Relaxed point defects in Ag2Ga3Mg2NaS8 (P2)

Each is one defect in a periodic cell, named by the atoms that it adds and removes. Nearby atoms may have rearranged, and its site needn't be the most stable one. Unless it was free, the lattice is the bulk crystal's, which may come from another functional.

One Na vacancy (Ag8Ga12Mg8Na3S32, charge -1), relaxed in r2SCAN:
63
Lattice="-0.0045 0 11.7477 -0.0022 10.4252 5.8738 -11.5909 0 5.8581" pbc="T T T"
Ga -2.894 0.021 2.93
S -1.655 1.267 4.426
S -4.251 3.86 4.557
Ga -8.695 2.487 5.859
Ga -2.911 2.54 5.866
S -7.367 3.829 7.158
S -1.575 3.864 7.173
S -9.919 1.218 7.347
S -4.138 1.257 7.317
S -4.513 6.482 7.465
S -1.357 9.191 7.652
Mg -8.708 5.219 8.731
Ga -5.845 7.848 8.731
Ag -11.577 2.612 8.777
Ag -5.806 2.597 8.784
Mg -2.906 5.172 8.806
S -4.427 9.183 9.956
S -7.065 6.477 10.105
S -1.283 6.476 10.134
S -7.45 1.284 10.296
S -1.66 1.268 10.288
S -10.013 3.883 10.401
S -4.238 3.855 10.432
Ga -2.897 2.539 11.738
Ga -8.698 2.555 11.734
Mg -11.586 5.187 11.721
Mg -5.808 5.186 11.743
Na -8.687 7.875 11.732
Na -2.922 7.89 11.732
Ag -11.583 10.387 11.721
Ag -5.81 10.384 11.726
S -1.565 3.867 13.049
S -7.389 3.891 13.069
S -9.942 1.274 13.17
S -4.142 1.255 13.18
S -10.319 6.479 13.35
S -4.537 6.486 13.371
S -7.184 9.186 13.484
S -1.393 9.194 13.464
Ag -11.587 2.61 14.647
Ag -5.814 2.603 14.651
Mg -8.692 5.221 14.742
Mg -2.909 5.16 14.68
Ga -11.539 7.844 14.728
Ga -5.83 7.816 14.721
Ga -8.702 10.373 14.746
Ga -2.898 10.42 14.677
S -4.396 9.186 15.89
S -1.265 6.481 15.972
S -10.06 9.023 15.981
S -7.471 1.227 16.119
S -7.133 6.571 16.067
S -10.033 3.822 16.308
Ag -11.535 10.341 17.529
Mg -11.551 5.216 17.618
Mg -5.848 5.221 17.595
Na -2.861 7.889 17.623
Ag -5.865 10.341 17.66
S -10.261 6.567 19.14
S -7.323 9.032 19.229
Ga -11.559 7.814 20.485
Ga -8.686 10.373 20.468
S -10.199 9.177 21.728

One Mg vacancy (Ag8Ga12Mg7Na4S32, charge -1, atomic moments summing to 0.7 μB), relaxed in r2SCAN:
63
Lattice="-0.0045 0 11.7477 -0.0022 10.4252 5.8738 -11.5909 0 5.8581" pbc="T T T"
Ga -2.865 0.032 2.947
S -1.618 1.307 4.421
S -4.237 3.833 4.547
Ga -2.908 2.542 5.873
Ga -8.633 2.572 5.88
Mg -5.82 5.139 5.892
S -1.574 3.837 7.195
S -7.413 3.898 7.169
S -9.917 1.255 7.318
S -4.18 1.305 7.325
S -4.486 6.501 7.44
S -1.353 9.218 7.623
Ga -2.931 0.034 8.787
Ag -11.498 2.661 8.803
Ag -5.906 2.696 8.753
Mg -2.937 5.149 8.786
Ga -5.773 7.786 8.846
S -4.347 9.2 10.003
S -6.983 6.473 10.126
S -1.302 6.457 10.101
S -7.472 1.26 10.273
S -1.662 1.25 10.291
S -4.241 3.817 10.427
S -10.029 3.853 10.429
Na -8.697 7.751 11.63
Ga -2.905 2.525 11.74
Ga -8.755 2.558 11.709
Mg -11.587 5.148 11.709
Mg -5.802 5.192 11.728
Na -2.899 7.84 11.749
Ag -11.551 10.412 11.714
Ag -5.799 10.378 11.734
Ag -0.008 10.372 11.739
Mg -0.003 5.198 11.758
S -7.376 3.836 13.046
S -1.57 3.818 13.061
S -9.931 1.225 13.183
S -4.134 1.241 13.193
S -10.322 6.468 13.35
S -4.501 6.45 13.379
S -7.228 9.132 13.436
S -1.44 9.209 13.484
Ag -11.568 2.572 14.64
Ga -0.016 7.783 14.626
Ag -5.818 2.579 14.659
Mg -8.703 5.141 14.678
Mg -2.876 5.149 14.709
Ga -11.581 7.812 14.68
Ga -5.808 7.811 14.657
Ga -8.693 10.401 14.673
S -10.16 9.127 15.909
S -4.44 9.212 15.857
S -7.071 6.469 15.986
S -1.316 6.506 16.035
S -7.462 1.243 16.156
S -10.044 3.825 16.291
Na -2.903 7.951 17.617
Ag -5.846 10.411 17.614
Na -8.689 7.753 17.721
S -10.401 6.465 19.214
S -7.164 9.184 19.368
Ga -8.694 10.408 20.552
S -10.221 9.174 21.727

One interstitial Na atom (Ag8Ga12Mg8Na5S32, charge +1), loosely relaxed in r2SCAN:
65
Lattice="-0.0045 0 11.7477 -0.0022 10.4252 5.8738 -11.5909 0 5.8581" pbc="T T T"
Ag -0.03 4.225 2.956
S -1.246 6.343 4.253
S -1.885 1.117 4.604
S -4.273 3.817 4.598
Ga -8.587 2.498 5.753
Mg -5.809 5.188 5.875
Na -2.774 7.823 5.938
Ga -3.016 2.511 5.978
S -9.69 1.051 7.092
S -7.35 3.814 7.146
S -1.606 3.816 7.223
S -4.222 1.207 7.416
S -4.497 6.457 7.468
S -1.374 9.31 7.651
Na -11.571 1.306 8.787
Ag -5.824 2.618 8.813
Mg -8.609 5.098 8.81
Mg -2.914 5.152 8.832
Ga -5.829 7.758 8.762
Ga -3.035 10.392 8.855
S -4.473 9.085 10
S -7.073 6.438 10.123
S -1.278 6.518 10.102
S -7.397 1.219 10.293
S -1.668 1.224 10.265
S -4.245 3.823 10.429
S -9.934 3.844 10.524
Mg -0.027 5.117 11.626
Ga -2.969 2.423 11.692
Mg -5.808 5.134 11.741
Na -2.941 7.827 11.74
Na -8.649 7.876 11.747
Ag -5.808 10.355 11.73
Ga -8.634 2.415 11.784
Ag -0.064 10.365 11.84
Mg -11.561 5.122 11.853
S -1.675 3.86 12.947
S -7.374 3.825 13.053
S -9.932 1.196 13.198
S -4.192 1.214 13.187
S -4.536 6.423 13.362
S -10.304 6.528 13.367
S -7.095 9.091 13.494
S -1.439 9.079 13.509
Ag -11.587 2.572 14.637
Ag -5.768 2.622 14.626
Ga -8.551 10.383 14.632
Mg -3.005 5.089 14.683
Mg -8.691 5.154 14.662
Ga -5.761 7.749 14.729
Ga -0.006 7.766 14.676
Ga -11.59 7.878 14.664
Ga -2.932 10.362 14.705
S -10.219 9.306 15.828
S -4.338 9.053 15.943
S -7.113 6.467 16.025
S -7.369 1.219 16.055
S -10.002 3.797 16.252
Na -8.826 7.847 17.566
Ag -5.795 10.278 17.601
S -10.352 6.341 19.222
S -7.239 9.071 19.291
Ga -8.664 10.363 20.523
S -10.167 9.078 21.706
Ag -11.584 10.352 23.359

One interstitial Mg atom (Ag8Ga12Mg9Na4S32, charge +1, atomic moments summing to 0.6 μB), relaxed in r2SCAN:
65
Lattice="-0.0045 0 11.7477 -0.0022 10.4252 5.8738 -11.5909 0 5.8581" pbc="T T T"
Ag -0.017 3.401 2.957
S -1.263 6.398 4.269
S -1.792 1.233 4.446
S -4.26 3.843 4.595
Na -2.786 7.918 5.886
Ag -0.111 0 5.998
Ga -2.95 2.588 5.962
S -7.354 3.849 7.141
S -1.563 3.843 7.237
S -9.788 1.202 7.265
S -4.154 1.228 7.337
S -4.47 6.507 7.442
S -1.348 9.314 7.671
Ag -5.779 2.62 8.745
Mg -11.576 0.614 8.795
Mg -8.666 5.14 8.77
Mg -2.941 5.148 8.813
Ga -0.013 7.746 8.824
Ga -5.823 7.752 8.779
Ga -3.12 10.413 8.828
S -4.469 9.08 10.038
S -7.069 6.405 10.102
S -1.334 6.468 10.133
S -1.681 1.225 10.287
S -7.342 1.299 10.309
S -4.25 3.835 10.414
S -9.947 3.875 10.496
Ga -2.962 2.473 11.7
Mg -5.81 5.127 11.742
Mg -0.028 5.153 11.695
Na -8.65 7.816 11.716
Ag -5.801 10.392 11.726
Ga -8.629 2.473 11.783
Mg -11.582 5.152 11.786
Na -2.949 7.815 11.779
S -1.656 3.872 12.997
S -7.366 3.845 13.087
S -9.912 1.206 13.183
S -4.231 1.263 13.17
S -10.293 6.484 13.345
S -4.538 6.4 13.376
S -7.112 9.089 13.435
S -1.431 9.09 13.511
Ag -11.588 2.517 14.643
Ag -5.806 2.605 14.69
Mg -2.949 5.135 14.717
Mg -8.688 5.162 14.678
Ga -5.772 7.757 14.697
Ga -8.461 10.416 14.665
Ga -2.924 10.38 14.688
S -10.247 9.302 15.806
S -4.381 9.101 15.9
S -7.131 6.511 16.028
S -7.439 1.241 16.135
S -10.056 3.84 16.245
Ag -11.495 0.005 17.453
Ga -8.656 2.588 17.512
Mg -5.81 5.228 17.614
Na -8.796 7.931 17.596
Ag -5.805 10.295 17.599
S -10.333 6.407 19.194
S -7.204 9.112 19.327
Ga -11.594 7.75 20.538
Ga -8.67 10.377 20.542
S -10.16 9.08 21.713

S in place of one Na atom (Ag8Ga12Mg8Na3S33, charge -3), loosely relaxed in r2SCAN:
64
Lattice="-0.0045 0 11.7477 -0.0022 10.4252 5.8738 -11.5909 0 5.8581" pbc="T T T"
Ga -2.867 0.052 2.991
S -1.628 1.356 4.418
S -1.656 6.01 4.464
S -4.379 3.773 4.582
Ga -8.639 2.51 5.819
Ga -2.918 2.589 5.865
Mg -0.041 5.05 5.88
S -9.905 1.166 7.218
S -7.406 3.865 7.198
S -4.214 1.318 7.265
S -1.54 3.729 7.29
S -4.444 6.475 7.459
S -1.341 9.232 7.721
Mg -8.804 5.39 8.639
Ga -2.902 0.09 8.675
Ag -11.493 2.606 8.681
Ga -5.761 7.875 8.705
Ag -5.794 2.673 8.76
Mg -2.835 5.17 8.811
S -7.071 6.545 10.035
S -4.363 9.163 10.012
S -7.398 1.283 10.21
S -1.691 1.315 10.229
S -1.217 6.473 10.163
S -9.966 3.887 10.356
S -4.237 3.895 10.409
Ga -8.647 2.576 11.637
Ga -2.865 2.561 11.69
Mg -5.82 5.252 11.651
Na -8.773 7.89 11.671
Ag -5.851 10.389 11.685
Na -2.814 7.885 11.813
S -1.536 3.855 12.97
S -7.38 3.963 12.981
S -9.777 1.278 13.089
S -4.079 1.257 13.154
S -10.338 6.441 13.331
S -4.524 6.444 13.316
S -7.175 9.14 13.423
S -1.371 9.338 13.454
Ag -5.745 2.69 14.433
Ga -8.402 0.058 14.55
Ag -11.42 2.462 14.648
Mg -3.019 4.952 14.636
Ga -8.676 10.407 14.645
Mg -8.693 5.204 14.731
Ga -11.511 7.847 14.726
Ga -5.791 7.799 14.663
Ga -0.503 8.298 15.513
S -4.319 9.157 15.773
S -10.008 9.069 15.914
S -7.091 6.553 16.021
S -7.268 1.437 16.078
S -10.033 3.819 16.304
Ag -0.153 10.151 17.418
Ag -11.475 10.354 17.509
Ag -5.682 10.382 17.469
Mg -5.858 5.222 17.631
Na -2.792 7.946 17.611
Mg -11.411 5.341 17.719
S -9.675 6.848 18.594
S -7.048 9.164 19.137
S -11.174 6.388 20.079
S -9.873 9.399 21.615

S in place of one Na atom (Ag8Ga12Mg8Na3S33, charge -2, atomic moments summing to 0.6 μB), loosely relaxed in r2SCAN:
64
Lattice="-0.0045 0 11.7477 -0.0022 10.4252 5.8738 -11.5909 0 5.8581" pbc="T T T"
Ga -2.849 0.043 2.957
S -1.618 1.317 4.42
S -4.276 3.835 4.537
S -1.617 6.347 4.498
Ga -8.646 2.477 5.824
Ga -2.903 2.576 5.849
Mg -0.029 5.149 5.852
S -9.917 1.179 7.247
S -7.347 3.799 7.163
S -1.543 3.797 7.218
S -4.199 1.324 7.257
S -4.486 6.45 7.472
S -1.298 9.237 7.676
Mg -8.719 5.311 8.615
Ga -2.939 0.104 8.717
Ag -11.504 2.609 8.709
Ga -5.788 7.859 8.721
Ag -5.774 2.648 8.808
Mg -2.843 5.177 8.806
S -4.349 9.154 9.976
S -7.066 6.507 10.054
S -7.427 1.3 10.236
S -1.225 6.486 10.153
S -1.689 1.298 10.251
S -9.981 3.906 10.364
S -4.212 3.888 10.424
Ga -8.675 2.582 11.669
Ga -2.868 2.559 11.727
Mg -5.802 5.225 11.685
Na -8.699 7.846 11.719
Ag -5.807 10.365 11.672
Na -2.83 7.893 11.792
S -7.367 3.926 13.01
S -1.526 3.869 12.993
S -9.841 1.271 13.113
S -4.091 1.245 13.162
S -10.315 6.447 13.341
S -4.519 6.477 13.333
S -7.167 9.174 13.434
S -1.391 9.34 13.477
Ag -5.745 2.664 14.524
Ga -8.493 0.04 14.552
Ag -11.521 2.506 14.611
Mg -2.923 5.1 14.653
Mg -8.683 5.182 14.734
Ga -11.498 7.845 14.72
Ga -5.813 7.813 14.676
Ga -8.682 10.411 14.663
Ga -0.397 8.22 15.269
S -4.38 9.214 15.795
S -10.004 9.056 15.925
S -7.103 6.552 16.033
S -7.314 1.351 16.081
S -10.028 3.757 16.264
Ag -0.095 10.195 17.414
Ag -11.476 10.36 17.483
Ag -5.773 10.395 17.542
Mg -5.839 5.2 17.596
Mg -11.41 5.276 17.627
Na -2.983 8.074 17.726
S -9.599 6.734 18.508
S -7.133 9.125 19.175
S -11.092 6.352 19.964
S -9.953 9.29 21.674

S in place of one Mg atom (Ag8Ga12Mg7Na4S33, charge +2), loosely relaxed in r2SCAN:
64
Lattice="-0.0045 0 11.7477 -0.0022 10.4252 5.8738 -11.5909 0 5.8581" pbc="T T T"
Ag -0.097 2.611 3.054
S -1.696 1.258 4.444
S -4.265 3.867 4.577
Ag -5.861 0.043 5.786
Mg -0.019 5.186 5.835
Ag -0.068 0.006 5.911
Ga -2.962 2.534 5.876
Ga -8.716 2.505 5.997
Ag -0.072 10.349 5.98
S -1.575 3.839 7.154
S -7.435 3.911 7.188
S -4.199 1.287 7.336
S -10.005 1.27 7.372
S -4.535 6.485 7.511
S -1.459 9.051 7.68
Ag -0.12 2.419 8.691
Mg -3.037 4.979 8.725
Ga -8.658 0.042 8.809
Ga -2.953 0.003 8.794
Ag -5.839 2.631 8.805
Mg -8.751 5.225 8.828
Ga -5.796 7.815 8.873
Ga -2.93 10.386 8.867
S -1.027 6.272 10.043
S -4.366 9.117 10.111
S -7.081 6.459 10.152
S -1.679 1.206 10.309
S -7.438 1.269 10.31
S -10.039 3.838 10.427
S -4.238 3.823 10.485
Ga -8.698 2.537 11.731
Na -2.796 7.685 11.74
Na -8.648 7.957 11.68
Ga -2.914 2.465 11.759
Mg -5.815 5.17 11.77
S -1.595 3.703 13.134
S -7.361 3.811 13.068
S -9.943 1.245 13.177
S -4.149 1.204 13.237
S -10.257 6.504 13.261
S -4.536 6.481 13.361
S -7.189 9.226 13.464
S -1.457 9.181 13.465
Mg -8.62 5.252 14.573
Ga -11.393 7.921 14.568
Ga -8.744 0.023 14.717
Ag -5.747 2.616 14.668
Mg -2.931 5.149 14.678
Ga -5.802 7.852 14.663
Ga -0.035 7.877 14.685
S -4.424 9.184 15.899
S -10.194 9.254 15.897
S -7.1 6.511 15.993
S -1.282 6.464 15.958
S -10.185 3.826 16.129
S -7.554 1.401 16.154
S -11.468 5.127 17.187
Mg -5.833 5.207 17.618
Na -2.915 7.807 17.581
Na -8.595 8.023 17.594
Ag -5.812 10.363 17.658
S -10.206 6.707 19.244
S -7.166 9.235 19.453
S -10.262 9.24 21.788

Mg in place of one S atom (Ag8Ga12Mg9Na4S31, charge -3, atomic moments summing to 0.5 μB), relaxed in r2SCAN:
64
Lattice="-0.0045 0 11.7477 -0.0022 10.4252 5.8738 -11.5909 0 5.8581" pbc="T T T"
Ag -0.491 0.04 0.42
Ga -2.973 0.036 3.072
S -1.231 6.476 4.343
S -1.673 1.316 4.437
S -4.2 3.82 4.593
Ag -0.069 0.017 5.904
Ga -2.931 2.476 5.922
Mg -9.39 0.27 6.023
S -7.304 4.075 7.124
S -1.568 3.801 7.23
S -4.188 1.236 7.348
S -4.453 6.486 7.468
Ag -10.851 2.075 7.675
S -1.649 8.962 7.822
Ag -6.06 2.504 8.735
Mg -2.95 5.071 8.825
Ga -5.738 7.815 8.807
Ga -2.938 0.009 8.863
Mg -8.652 5.16 8.861
Ga -9.505 0.488 9.043
Ga -0.07 7.755 8.986
S -6.901 6.378 10.133
S -4.539 9.257 10.117
S -1.44 6.4 10.216
S -1.589 1.239 10.267
S -7.549 1.28 10.407
S -4.219 3.646 10.383
S -9.978 3.944 10.512
Ga -2.819 2.484 11.765
Ga -8.629 2.649 11.801
Mg -5.562 5.102 11.79
Mg -11.568 5.163 11.82
Mg -0.043 5.202 11.781
Na -2.905 7.991 11.825
Na -8.372 7.668 11.91
Ag -6.02 10.234 12.033
S -1.299 3.574 13.1
S -7.293 3.964 13.106
S -4.13 1.228 13.198
S -9.906 1.304 13.211
S -3.998 6.081 13.279
S -10.38 6.589 13.353
S -7.999 9.718 13.542
S -1.329 9.215 13.599
Ga -5.72 7.863 13.895
Ga -8.575 0.008 14.562
Mg -8.581 5.424 14.622
Ag -5.797 2.59 14.695
Ag -11.474 2.677 14.752
Mg -2.622 4.884 14.76
S -4.459 9.133 15.694
S -6.862 6.607 15.786
S -7.551 1.285 16.135
S -10.005 4.239 16.14
S -10.326 8.962 16.145
Mg -5.764 5.315 17.476
Na -8.559 7.636 17.544
Na -2.992 7.943 17.505
Ag -5.748 10.363 17.474
Ga -9.018 2.878 17.756
S -10.321 6.471 19.278
S -7.121 9.102 19.257
Ga -11.551 7.826 20.628
S -9.928 9.056 21.748

One Ag vacancy (Ag15Ga24Mg16Na8S64, charge -1), relaxed in r2SCAN:
127
Lattice="11.5886 -10.4252 0.0157 -11.5886 -10.4252 -0.0157 0.0045 -10.4252 -11.7477" pbc="T T T"
Na 2.911 -23.414 -11.739
Na 8.784 -23.296 -11.708
Ag 5.822 -20.891 -11.737
Ga -8.717 -18.378 -11.737
Ga 2.9 -18.31 -11.74
Mg -5.791 -15.681 -11.75
S -7.366 -17.015 -10.454
S -1.564 -27.446 -10.447
S -9.95 -19.72 -10.39
S -1.559 -16.992 -10.443
S 4.228 -16.994 -10.425
S -4.131 -19.585 -10.311
S 1.661 -19.588 -10.292
S 7.457 -19.584 -10.268
S -4.492 -14.347 -10.166
S -4.513 -24.808 -10.135
S 1.276 -24.801 -10.134
S 1.275 -14.346 -10.13
S -7.183 -22.103 -10.012
S -1.398 -22.098 -10.012
S 4.399 -22.096 -9.999
S -1.288 -11.53 -10.036
Ag -11.526 -18.346 -8.922
Ga 0.001 -23.454 -8.811
Ga -5.791 -23.448 -8.824
Ga 5.814 -23.446 -8.81
Ga -8.708 -20.813 -8.839
Ga -2.897 -20.832 -8.815
Ga 2.899 -20.84 -8.802
Ag 0.001 -18.251 -8.813
Ag 5.8 -18.26 -8.803
Ag -5.79 -18.248 -8.824
Mg -8.691 -15.714 -8.829
Mg -2.886 -15.67 -8.819
Mg 2.885 -15.665 -8.817
Mg 8.702 -15.723 -8.814
Ga -0.017 -12.956 -8.835
Ga -2.852 -10.438 -8.834
S -4.39 -22.097 -7.619
S 1.395 -22.099 -7.607
S -4.386 -11.674 -7.619
S 1.438 -11.693 -7.591
S -1.275 -24.808 -7.497
S -7.059 -14.38 -7.515
S -1.268 -14.351 -7.501
S 4.531 -14.379 -7.484
S -7.447 -19.575 -7.333
S -1.659 -19.583 -7.33
S 4.133 -19.583 -7.32
S -1.647 -9.144 -7.326
S -10.038 -17.013 -7.21
S -4.217 -16.986 -7.193
S 1.568 -16.988 -7.188
S 7.365 -16.998 -7.168
Na -2.909 -23.42 -5.885
Na 2.907 -23.414 -5.871
Ag -0.008 -20.897 -5.852
Ga -2.892 -18.309 -5.872
Ga 2.884 -18.318 -5.868
Mg -5.792 -15.675 -5.881
Mg -0.007 -15.668 -5.881
Mg 5.795 -15.684 -5.866
Na -2.896 -12.988 -5.874
Na 2.914 -12.992 -5.856
Ag -5.794 -10.469 -5.883
Ag 0.009 -10.469 -5.9
Ag 5.796 -10.456 -5.869
Ga -2.882 -7.893 -5.881
Ga 2.897 -7.883 -5.877
Mg 0.011 -5.243 -5.866
S -7.369 -16.984 -4.57
S -1.548 -17.01 -4.554
S 4.224 -16.997 -4.564
S -1.567 -6.561 -4.561
S -4.135 -19.578 -4.431
S 1.649 -19.571 -4.423
S -4.129 -9.16 -4.429
S 1.664 -9.159 -4.419
S -10.315 -14.351 -4.263
S -1.431 -22.118 -4.154
S -4.525 -14.378 -4.248
S 1.278 -14.383 -4.249
S 7.06 -14.38 -4.246
S -7.196 -11.673 -4.142
S -1.387 -11.671 -4.138
S 4.399 -11.669 -4.126
Ag -5.797 -7.837 -2.953
Ga 0.024 -23.382 -2.912
Ga 2.855 -20.864 -2.913
Ga -2.876 -20.814 -2.922
Ag -0.061 -18.347 -2.853
Mg -2.895 -15.713 -2.933
Mg 2.89 -15.722 -2.917
Ga -5.809 -13.02 -2.935
Ga 0.004 -13.028 -2.934
Ga 5.797 -13.023 -2.92
Ga -2.895 -10.415 -2.945
Ga 2.902 -10.407 -2.933
Ag 0.002 -7.825 -2.945
Ag 5.794 -7.825 -2.934
Mg -2.884 -5.241 -2.93
Mg 2.888 -5.245 -2.926
S -4.391 -11.673 -1.745
S 1.406 -11.675 -1.734
S 7.193 -11.683 -1.732
S -10.294 -11.532 -1.724
S -1.273 -14.377 -1.614
S 4.517 -14.384 -1.611
S -7.093 -14.348 -1.596
S -1.269 -3.925 -1.62
S -7.453 -9.159 -1.481
S -1.656 -9.16 -1.457
S -1.632 -19.721 -1.374
S 4.136 -9.159 -1.438
S -4.221 -17.017 -1.311
S 1.566 -17.022 -1.303
S -4.227 -6.57 -1.323
S 1.561 -6.57 -1.305
Mg 0 -15.708 0
Na -2.902 -12.99 -0.004
Na -8.768 -12.864 -0.036
Ag -5.818 -10.465 -0.015
Ag -0.001 -10.468 -0.003
Ga 8.721 -7.953 -0.012
Ga -2.896 -7.883 -0.008
Mg 5.795 -5.257 0.003
Mg 0.001 -5.217 0

Mg in place of one Ga atom (Ag16Ga23Mg17Na8S64, charge -1), relaxed in r2SCAN:
128
Lattice="11.5886 -10.4252 0.0157 -11.5886 -10.4252 -0.0157 0.0045 -10.4252 -11.7477" pbc="T T T"
Na -8.707 -23.417 -11.739
Na -2.901 -23.384 -11.742
Na 2.901 -23.42 -11.74
Na 8.694 -23.413 -11.735
Ag 5.802 -20.883 -11.739
Ga 2.903 -18.303 -11.742
Ga 8.696 -18.305 -11.732
Mg -0.007 -15.672 -11.735
Mg 5.813 -15.664 -11.729
S -7.384 -16.988 -10.478
S -1.551 -27.426 -10.443
S -9.999 -19.518 -10.401
S -1.577 -17.006 -10.446
S 4.227 -16.982 -10.43
S -4.144 -19.589 -10.308
S 1.663 -19.578 -10.293
S 7.456 -19.577 -10.284
S -4.532 -14.375 -10.151
S -4.45 -24.851 -10.132
S 1.274 -24.802 -10.127
S -7.121 -22.191 -10.072
S 1.239 -14.381 -10.112
S -1.386 -22.086 -10.005
S 4.395 -22.095 -10.004
S -1.416 -11.685 -10.009
Ga -5.754 -23.463 -8.873
Ga 0.003 -23.449 -8.81
Ga 5.796 -23.448 -8.803
Mg -8.69 -20.826 -8.822
Ga -2.908 -20.835 -8.811
Ga 2.898 -20.832 -8.807
Ga 8.706 -20.834 -8.804
Ag -11.549 -18.257 -8.816
Ag -5.833 -18.261 -8.843
Ag 0 -18.245 -8.814
Ag 5.795 -18.245 -8.81
Mg -8.691 -15.718 -8.822
Mg -2.931 -15.721 -8.825
Mg 2.897 -15.652 -8.806
Mg 8.725 -15.72 -8.787
Ga -0.035 -13.036 -8.755
S -4.371 -22.114 -7.618
S 1.405 -22.096 -7.609
S 1.334 -11.768 -7.553
S -4.402 -11.661 -7.623
S -1.26 -24.8 -7.479
S -7.066 -14.376 -7.504
S -1.342 -14.426 -7.499
S 4.558 -14.383 -7.502
S -1.659 -19.576 -7.332
S 4.133 -19.576 -7.323
S -1.648 -9.158 -7.325
S -7.38 -19.516 -7.247
S -9.998 -16.992 -7.168
S -4.243 -17.005 -7.187
S 1.566 -16.985 -7.186
S 7.371 -17.009 -7.169
Na -2.888 -23.409 -5.874
Na 2.898 -23.421 -5.872
Ag -0.007 -20.884 -5.881
Ga -2.899 -18.305 -5.882
Ga 2.893 -18.303 -5.873
Mg -5.794 -15.677 -5.874
Mg -0.017 -15.663 -5.885
Mg 5.804 -15.672 -5.878
Na -2.888 -12.959 -5.886
Na 2.921 -12.994 -5.888
Ag -5.8 -10.462 -5.883
Ag 0.017 -10.499 -5.871
Ag 5.811 -10.455 -5.868
Ga -2.89 -7.904 -5.878
Mg 0.015 -5.261 -5.869
Ga 2.964 -7.87 -5.839
S -1.569 -16.994 -4.562
S 4.236 -16.992 -4.567
S -1.567 -6.574 -4.565
S -7.36 -16.936 -4.513
S -4.129 -19.578 -4.426
S 1.658 -19.585 -4.429
S -4.137 -9.163 -4.426
S 1.671 -9.146 -4.413
S -10.321 -14.365 -4.265
S -4.511 -14.357 -4.27
S 1.265 -14.362 -4.269
S 7.072 -14.374 -4.245
S -7.199 -11.675 -4.151
S -1.403 -22.086 -4.137
S -1.397 -11.667 -4.129
S 4.402 -11.672 -4.125
Mg 2.903 -15.663 -2.962
Ga -0.005 -23.437 -2.936
Ga -2.898 -20.82 -2.94
Ga 2.898 -20.831 -2.928
Ag -0.001 -18.251 -2.944
Mg -2.899 -15.687 -2.941
Ga -5.796 -13.019 -2.946
Ga 0.002 -13.019 -2.935
Ga 5.8 -13.012 -2.927
Ga -2.898 -10.418 -2.942
Ga 2.895 -10.405 -2.941
Ag -5.8 -7.838 -2.947
Ag 0.005 -7.84 -2.946
Ag 5.794 -7.827 -2.932
Mg -2.899 -5.273 -2.94
Mg 2.886 -5.238 -2.902
S -10.193 -11.673 -1.754
S -4.396 -11.667 -1.753
S 1.407 -11.675 -1.731
S 7.201 -11.665 -1.724
S -7.062 -14.361 -1.613
S -1.287 -14.357 -1.614
S 4.523 -14.365 -1.617
S -1.278 -3.949 -1.622
S -1.667 -19.574 -1.458
S -1.66 -9.162 -1.459
S -7.468 -9.143 -1.473
S 1.561 -16.94 -1.369
S 4.134 -9.158 -1.44
S -4.23 -16.997 -1.322
S -4.231 -6.577 -1.317
S 1.553 -6.57 -1.3
Ga 2.828 -18.295 -0.027
Mg -0.002 -15.676 -0.01
Ag -5.824 -10.499 -0.021
Ag 0.001 -10.463 -0.006
Ga -2.907 -7.905 -0.004
Mg -5.811 -5.26 -0.014
Ag -0.021 -0.027 -0.006
